Relaxed structures: Fm-3m TiN(100) on Immm CsS(010)

15 cells of TiN(100) on 3 of CsS(010), with [011] along [001]; the film is strained by +2.9% and −1.0% in the plane and −0.2% along its normal. The learned potential PET-MAD placed the film on the substrate, for up to three pairs of terminations. DFT then relaxed up to 6 Å on each side of the interface, with the rest of the substrate held and the rest of the film rigid, and the same atoms of each slab alone.

The interface (30 Cs, 90 N, 30 S and 90 Ti atoms), relaxed in r2SCAN+rVV10:
240
Lattice="0 8.8855 0 -15.3953 0 0 0 0 43.2" pbc="T T F"
S -12.821 4.446 6.839
S -7.69 4.446 6.839
S -2.558 4.446 6.839
Cs -15.386 2.439 7.769
Cs -10.254 2.439 7.769
Cs -5.122 2.439 7.769
Cs -15.387 6.444 7.775
Cs -10.256 6.444 7.775
Cs -5.124 6.444 7.775
S -12.824 4.436 8.959
S -7.692 4.436 8.959
S -2.561 4.436 8.959
S -10.262 8.881 10.351
S -5.131 8.881 10.351
S 0.001 8.881 10.351
Cs -12.827 2.075 11.458
Cs -7.696 2.075 11.458
Cs -2.564 2.075 11.458
Cs -12.824 6.81 11.463
Cs -7.692 6.81 11.463
Cs -2.56 6.81 11.463
S -10.264 0 12.467
S -5.132 0 12.467
S 0 0 12.467
S -12.829 4.443 14.028
S -7.698 4.443 14.028
S -2.566 4.443 14.028
Cs -10.264 2.35 15.08
Cs -5.132 2.35 15.08
Cs 0 2.35 15.08
Cs -10.264 6.535 15.08
Cs -5.132 6.535 15.08
Cs 0 6.535 15.08
S -12.829 4.443 16.133
S -7.698 4.443 16.133
S -2.566 4.443 16.133
S -10.264 0 17.693
S -5.132 0 17.693
S 0 0 17.693
Cs -12.813 2.095 18.713
Cs -7.698 2.077 18.722
Cs -2.582 2.096 18.713
Cs -12.83 6.795 18.731
Cs -2.566 6.796 18.73
Cs -7.697 6.774 18.758
S 0 0.048 19.797
S -10.27 8.878 19.806
S -5.126 8.879 19.806
S -7.691 4.292 21.301
S -12.697 4.352 21.283
S -2.692 4.358 21.281
Cs -15.393 2.433 22.393
Cs -10.305 6.561 22.402
Cs -5.093 6.561 22.401
Cs -0.004 6.793 22.358
Cs -10.265 2.339 22.462
Cs -5.119 2.342 22.461
S -13.048 4.741 23.349
S -7.7 4.654 23.401
S -2.355 4.738 23.35
N -13.889 2.262 25.746
N -10.791 2.269 25.708
N -4.646 2.269 25.708
N -1.549 2.262 25.748
N -13.881 8.192 25.731
N -10.795 8.193 25.711
N -4.642 8.193 25.711
N -1.556 8.192 25.732
N -7.719 2.257 25.78
Ti -12.339 3.748 25.823
Ti -3.098 3.749 25.826
N -13.902 5.25 25.844
N -1.536 5.25 25.847
N -10.768 5.251 25.778
N -4.668 5.251 25.776
N -7.719 8.197 25.75
Ti -12.348 0.781 25.914
Ti -9.248 0.791 25.936
Ti -6.19 0.791 25.935
Ti -3.089 0.781 25.914
Ti -0.021 0.792 25.945
Ti -9.226 3.769 25.893
Ti -6.211 3.769 25.889
Ti -0.022 3.768 25.939
N -7.719 5.258 25.895
Ti -12.348 6.703 25.904
Ti -3.088 6.703 25.906
Ti -9.245 6.723 25.956
Ti -6.193 6.722 25.954
Ti -0.021 6.726 25.974
N -12.334 0.794 27.877
N -9.265 0.796 27.892
N -6.172 0.796 27.891
N -3.104 0.794 27.878
N -0.021 0.796 27.896
Ti -13.858 2.285 27.918
Ti -10.808 2.296 27.9
Ti -7.718 2.278 27.93
Ti -4.63 2.296 27.9
Ti -1.579 2.285 27.919
N -12.334 3.752 27.87
N -9.26 3.754 27.89
N -6.178 3.754 27.89
N -3.104 3.752 27.871
N -0.021 3.755 27.903
Ti -13.85 5.222 27.935
Ti -10.81 5.218 27.913
Ti -4.629 5.218 27.913
Ti -1.587 5.222 27.936
N -12.334 6.714 27.888
N -9.262 6.716 27.912
N -6.175 6.716 27.911
N -3.104 6.714 27.889
N -0.021 6.712 27.92
Ti -13.864 8.194 27.931
Ti -10.807 8.191 27.922
Ti -7.718 8.202 27.943
Ti -4.631 8.192 27.921
Ti -1.573 8.195 27.932
Ti -7.718 5.226 27.956
Ti -12.339 0.791 29.975
Ti -9.256 0.792 29.98
Ti -6.181 0.792 29.98
Ti -3.098 0.791 29.975
Ti -0.021 0.791 29.982
N -13.875 2.272 30.026
N -10.799 2.271 30.02
N -7.718 2.274 30.031
N -4.638 2.271 30.02
N -1.562 2.272 30.026
Ti -9.259 3.749 29.982
Ti -6.178 3.749 29.982
Ti -0.021 3.748 29.982
Ti -12.335 3.751 29.977
Ti -3.102 3.751 29.977
N -13.876 5.235 30.034
N -10.798 5.235 30.026
N -7.719 5.236 30.044
N -4.639 5.235 30.026
N -1.561 5.235 30.035
Ti -12.337 6.718 29.979
Ti -9.259 6.723 29.988
Ti -6.177 6.723 29.988
Ti -3.1 6.718 29.98
Ti -0.021 6.726 29.989
N -13.875 8.199 30.03
N -10.799 8.2 30.026
N -7.718 8.199 30.035
N -4.638 8.2 30.026
N -1.562 8.199 30.03
N -12.335 0.792 32.097
N -9.256 0.792 32.097
N -6.177 0.792 32.097
N -3.098 0.792 32.097
N -0.019 0.792 32.097
Ti -13.877 2.274 32.124
Ti -10.798 2.274 32.124
Ti -7.719 2.274 32.124
Ti -4.64 2.274 32.124
Ti -1.561 2.274 32.124
N -12.335 3.754 32.097
N -9.256 3.754 32.097
N -6.177 3.754 32.097
N -3.098 3.754 32.097
N -0.019 3.754 32.097
Ti -13.877 5.236 32.124
Ti -10.798 5.236 32.124
Ti -7.719 5.236 32.124
Ti -4.64 5.236 32.124
Ti -1.561 5.236 32.124
N -12.335 6.716 32.097
N -9.256 6.716 32.097
N -6.177 6.716 32.097
N -3.098 6.716 32.097
N -0.019 6.716 32.097
Ti -13.877 8.198 32.124
Ti -10.798 8.198 32.124
Ti -7.719 8.198 32.124
Ti -4.64 8.198 32.124
Ti -1.561 8.198 32.124
Ti -12.336 0.792 34.199
Ti -9.257 0.792 34.199
Ti -6.178 0.792 34.199
Ti -3.099 0.792 34.199
Ti -0.02 0.792 34.199
N -13.874 2.273 34.219
N -10.795 2.273 34.219
N -7.716 2.273 34.219
N -4.637 2.273 34.219
N -1.558 2.273 34.219
Ti -12.336 3.754 34.199
Ti -9.257 3.754 34.199
Ti -6.178 3.754 34.199
Ti -3.099 3.754 34.199
Ti -0.02 3.754 34.199
N -13.874 5.235 34.219
N -10.795 5.235 34.219
N -7.716 5.235 34.219
N -4.637 5.235 34.219
N -1.558 5.235 34.219
Ti -12.336 6.716 34.199
Ti -9.257 6.716 34.199
Ti -6.178 6.716 34.199
Ti -3.099 6.716 34.199
Ti -0.02 6.716 34.199
N -13.874 8.197 34.219
N -10.795 8.197 34.219
N -7.716 8.197 34.219
N -4.637 8.197 34.219
N -1.558 8.197 34.219
Ti -13.874 2.272 36.19
Ti -10.795 2.272 36.19
Ti -7.716 2.272 36.19
Ti -4.637 2.272 36.19
Ti -1.558 2.272 36.19
Ti -13.874 5.234 36.19
Ti -10.795 5.234 36.19
Ti -7.716 5.234 36.19
Ti -4.637 5.234 36.19
Ti -1.558 5.234 36.19
Ti -13.874 8.196 36.19
Ti -10.795 8.196 36.19
Ti -7.716 8.196 36.19
Ti -4.637 8.196 36.19
Ti -1.558 8.196 36.19
N -12.332 0.793 36.362
N -9.253 0.793 36.362
N -6.174 0.793 36.362
N -3.095 0.793 36.362
N -0.016 0.793 36.362
N -12.332 3.755 36.362
N -9.253 3.755 36.362
N -6.174 3.755 36.362
N -3.095 3.755 36.362
N -0.016 3.755 36.362
N -12.332 6.717 36.362
N -9.253 6.717 36.362
N -6.174 6.717 36.362
N -3.095 6.717 36.362
N -0.016 6.717 36.362

The strained slab of Fm-3m TiN(100) alone (90 N and 90 Ti atoms), relaxed in r2SCAN+rVV10:
180
Lattice="0 8.8855 0 -15.3953 0 0 0 0 24" pbc="T T F"
N -13.876 2.276 6.701
N -10.797 2.277 6.701
N -7.718 2.277 6.701
N -4.639 2.277 6.701
N -1.56 2.276 6.701
N -13.876 5.238 6.701
N -10.797 5.238 6.701
N -7.718 5.239 6.701
N -4.639 5.238 6.701
N -1.56 5.239 6.701
N -13.876 8.2 6.701
N -10.797 8.2 6.701
N -7.718 8.2 6.701
N -4.639 8.2 6.701
N -1.56 8.2 6.701
Ti -12.336 0.795 6.868
Ti -9.258 0.796 6.868
Ti -6.179 0.796 6.868
Ti -3.1 0.796 6.868
Ti -0.02 0.795 6.868
Ti -12.336 3.757 6.868
Ti -9.257 3.757 6.868
Ti -6.178 3.757 6.868
Ti -3.099 3.758 6.868
Ti -0.02 3.757 6.868
Ti -12.337 6.719 6.868
Ti -9.257 6.72 6.868
Ti -6.178 6.719 6.868
Ti -3.099 6.719 6.868
Ti -0.02 6.719 6.868
N -12.336 0.796 8.835
N -9.257 0.796 8.835
N -6.178 0.796 8.835
N -3.099 0.796 8.835
N -0.02 0.796 8.835
N -12.336 3.758 8.835
N -9.257 3.758 8.835
N -6.178 3.758 8.835
N -3.099 3.758 8.835
N -0.02 3.758 8.835
N -12.336 6.72 8.835
N -9.257 6.72 8.835
N -6.178 6.719 8.835
N -3.099 6.72 8.835
N -0.02 6.72 8.835
Ti -13.876 2.277 8.872
Ti -10.796 2.277 8.872
Ti -7.718 2.277 8.872
Ti -4.638 2.276 8.872
Ti -1.559 2.277 8.872
Ti -13.876 5.238 8.873
Ti -10.796 5.239 8.872
Ti -7.718 5.239 8.872
Ti -4.638 5.239 8.872
Ti -1.559 5.238 8.873
Ti -13.876 8.201 8.872
Ti -10.796 8.2 8.872
Ti -7.717 8.201 8.872
Ti -4.638 8.2 8.872
Ti -1.56 8.201 8.872
Ti -12.336 0.796 10.921
Ti -9.257 0.796 10.921
Ti -6.178 0.796 10.921
Ti -3.099 0.796 10.921
Ti -0.019 0.796 10.921
Ti -12.336 3.758 10.921
Ti -9.256 3.758 10.921
Ti -6.178 3.758 10.921
Ti -3.099 3.758 10.921
Ti -0.02 3.758 10.921
Ti -12.336 6.72 10.921
Ti -9.257 6.72 10.921
Ti -6.178 6.72 10.921
Ti -3.099 6.72 10.921
Ti -0.02 6.72 10.921
N -13.876 2.277 10.976
N -10.796 2.277 10.976
N -7.718 2.277 10.976
N -4.639 2.277 10.976
N -1.559 2.277 10.976
N -13.876 5.239 10.976
N -10.797 5.239 10.976
N -7.718 5.239 10.976
N -4.639 5.239 10.976
N -1.559 5.239 10.976
N -13.875 8.201 10.976
N -10.797 8.201 10.976
N -7.718 8.2 10.976
N -4.638 8.201 10.976
N -1.559 8.201 10.976
N -12.335 0.796 13.04
N -9.256 0.796 13.04
N -6.177 0.796 13.04
N -3.098 0.796 13.04
N -0.019 0.796 13.04
N -12.335 3.758 13.04
N -9.256 3.758 13.04
N -6.177 3.758 13.04
N -3.098 3.758 13.04
N -0.019 3.758 13.04
N -12.335 6.72 13.04
N -9.256 6.72 13.04
N -6.177 6.72 13.04
N -3.098 6.72 13.04
N -0.019 6.72 13.04
Ti -13.877 2.278 13.067
Ti -10.798 2.278 13.067
Ti -7.719 2.278 13.067
Ti -4.64 2.278 13.067
Ti -1.561 2.278 13.067
Ti -13.877 5.239 13.067
Ti -10.798 5.239 13.067
Ti -7.719 5.239 13.067
Ti -4.64 5.239 13.067
Ti -1.561 5.239 13.067
Ti -13.877 8.201 13.067
Ti -10.798 8.201 13.067
Ti -7.719 8.201 13.067
Ti -4.64 8.201 13.067
Ti -1.561 8.201 13.067
Ti -12.336 0.795 15.142
Ti -9.257 0.795 15.142
Ti -6.178 0.795 15.142
Ti -3.099 0.795 15.142
Ti -0.02 0.795 15.142
Ti -12.336 3.757 15.142
Ti -9.257 3.757 15.142
Ti -6.178 3.757 15.142
Ti -3.099 3.757 15.142
Ti -0.02 3.757 15.142
Ti -12.336 6.719 15.142
Ti -9.257 6.719 15.142
Ti -6.178 6.719 15.142
Ti -3.099 6.719 15.142
Ti -0.02 6.719 15.142
N -13.874 2.276 15.162
N -10.795 2.276 15.162
N -7.716 2.276 15.162
N -4.637 2.276 15.162
N -1.558 2.276 15.162
N -13.874 5.238 15.162
N -10.795 5.238 15.162
N -7.716 5.238 15.162
N -4.637 5.238 15.162
N -1.558 5.238 15.162
N -13.874 8.2 15.162
N -10.795 8.2 15.162
N -7.716 8.2 15.162
N -4.637 8.2 15.162
N -1.558 8.2 15.162
Ti -13.874 2.276 17.134
Ti -10.795 2.276 17.134
Ti -7.716 2.276 17.134
Ti -4.637 2.276 17.134
Ti -1.558 2.276 17.134
Ti -13.874 5.238 17.134
Ti -10.795 5.238 17.134
Ti -7.716 5.238 17.134
Ti -4.637 5.238 17.134
Ti -1.558 5.238 17.134
Ti -13.874 8.199 17.134
Ti -10.795 8.199 17.134
Ti -7.716 8.199 17.134
Ti -4.637 8.199 17.134
Ti -1.558 8.199 17.134
N -12.332 0.796 17.305
N -9.253 0.796 17.305
N -6.174 0.796 17.305
N -3.095 0.796 17.305
N -0.016 0.796 17.305
N -12.332 3.758 17.305
N -9.253 3.758 17.305
N -6.174 3.758 17.305
N -3.095 3.758 17.305
N -0.016 3.758 17.305
N -12.332 6.72 17.305
N -9.253 6.72 17.305
N -6.174 6.72 17.305
N -3.095 6.72 17.305
N -0.016 6.72 17.305
